Relaxed crystal structures

Ir5Se8 (C2/m), relaxed in r2SCAN+rVV10:
{"group": "C2/m", "cell": {"a": 12.878, "b": 7.456, "c": 8.383, "beta": 140.73}, "sites": [["Ir", "2a", 0, 0, 0], ["Ir", "4i", 0.2602, 0, 0.5291], ["Ir", "4h", 0, 0.2364, 0.5], ["Se", "4i", 0.3013, 0, 0.274], ["Se", "4i", 0.7908, 0, 0.2435], ["Se", "8j", 0.5461, 0.2554, 0.2613]]}

Al5Se8 (R-3m), relaxed in r2SCAN+rVV10:
{"group": "R-3m", "cell": {"a": 7.502, "c": 17.407}, "sites": [["Al", "9d", 0.5, 0, 0.5], ["Al", "6c", 0, 0, 0.3898], ["Se", "6c", 0, 0, 0.2462], ["Se", "18h", 0.1543, -0.1543, 0.0832]]}

Al5Se8 (R-3m), relaxed in r2SCAN+rVV10:
{"group": "R-3m", "cell": {"a": 7.311, "c": 17.613}, "sites": [["Al", "3a", 0, 0, 0], ["Al", "3b", 0, 0, 0.5], ["Al", "9d", 0.5, 0, 0.5], ["Se", "6c", 0, 0, 0.2454], ["Se", "18h", 0.1649, -0.1649, 0.0847]]}

Ga5Se8 (F-43m), relaxed in r2SCAN+rVV10:
{"group": "F-43m", "cell": {"a": 10.506}, "sites": [["Ga", "4a", 0, 0, 0], ["Ga", "16e", 0.386, 0.386, 0.386], ["Se", "16e", 0.1335, 0.1335, 0.1335], ["Se", "16e", 0.6248, 0.6248, 0.6248]]}

Al5Se8 (P-4), relaxed in r2SCAN+rVV10:
{"group": "P-4", "cell": {"a": 5.502, "c": 10.612}, "sites": [["Al", "1c", 0.5, 0.5, 0], ["Al", "1b", 0, 0, 0.5], ["Al", "1d", 0.5, 0.5, 0.5], ["Al", "2g", 0, 0.5, 0.2275], ["Se", "4h", 0.2574, 0.2306, 0.1233], ["Se", "4h", 0.7429, 0.2425, 0.3656]]}

Hf5Se8 (C2/m), relaxed in r2SCAN+rVV10:
{"group": "C2/m", "cell": {"a": 12.908, "b": 7.466, "c": 9.016, "beta": 136.23}, "sites": [["Hf", "2a", 0, 0, 0], ["Hf", "4i", 0.2441, 0, 0.4986], ["Hf", "4h", 0, 0.2359, 0.5], ["Se", "4i", 0.2946, 0, 0.2512], ["Se", "4i", 0.7856, 0, 0.2393], ["Se", "8j", 0.5331, 0.2444, 0.2386]]}

Ta5Se8 (P63/mmc), relaxed in r2SCAN+rVV10:
{"group": "P6_3/mmc", "cell": {"a": 6.894, "c": 13.063}, "sites": [["Ta", "2a", 0, 0, 0], ["Ta", "2b", 0, 0, 0.25], ["Ta", "6h", 0.4928, 0.9856, 0.25], ["Se", "4f", "1/3", "2/3", 0.1183], ["Se", "12k", 0.8309, 0.6618, 0.123]]}

Ta5Se8 (C2/m), relaxed in r2SCAN+rVV10:
{"group": "C2/m", "cell": {"a": 12.219, "b": 7.255, "c": 8.761, "beta": 135.56}, "sites": [["Ta", "2a", 0, 0, 0], ["Ta", "4i", 0.2221, 0, 0.5086], ["Ta", "4h", 0, 0.1934, 0.5], ["Se", "4i", 0.3064, 0, 0.2933], ["Se", "4i", 0.7641, 0, 0.1894], ["Se", "8j", 0.5328, 0.2417, 0.2383]]}

Ta5Se8 (R3m), relaxed in r2SCAN+rVV10:
{"group": "R3m", "cell": {"a": 6.921, "c": 19.336}, "sites": [["Ta", "3a", 0, 0, 0], ["Ta", "9b", 0.5053, 0.4947, -0.0016], ["Ta", "3a", 0, 0, 0.1646], ["Se", "9b", 0.1702, -0.1702, 0.0842], ["Se", "9b", 0.164, -0.164, 0.913], ["Se", "3a", 0, 0, 0.7531], ["Se", "3a", 0, 0, 0.5769]]}

Ta5Se8 (C2/m), relaxed in r2SCAN+rVV10:
{"group": "C2/m", "cell": {"a": 18.535, "b": 3.422, "c": 9.184, "beta": 103.79}, "sites": [["Ta", "2c", 0, 0, 0.5], ["Ta", "4i", 0.3606, 0, 0.5002], ["Ta", "4i", 0.287, 0, 0.1296], ["Se", "4i", 0.084, 0, 0.3022], ["Se", "4i", 0.7586, 0, 0.3426], ["Se", "4i", 0.4305, 0, 0.2981], ["Se", "4i", 0.1498, 0, 0.0085]]}

Ta5Se8 (Pmma), relaxed in r2SCAN+rVV10:
{"group": "Pmma", "cell": {"a": 13.04, "b": 6.885, "c": 5.979}, "sites": [["Ta", "2a", 0, 0, 0], ["Ta", "2e", 0.25, 0, 0.0028], ["Ta", "2f", 0.25, 0.5, 0.0163], ["Ta", "4k", 0.25, 0.2592, 0.491], ["Se", "4i", 0.1221, 0, 0.3402], ["Se", "4j", 0.118, 0.5, 0.3322], ["Se", "8l", 0.1231, 0.2543, 0.8311]]}
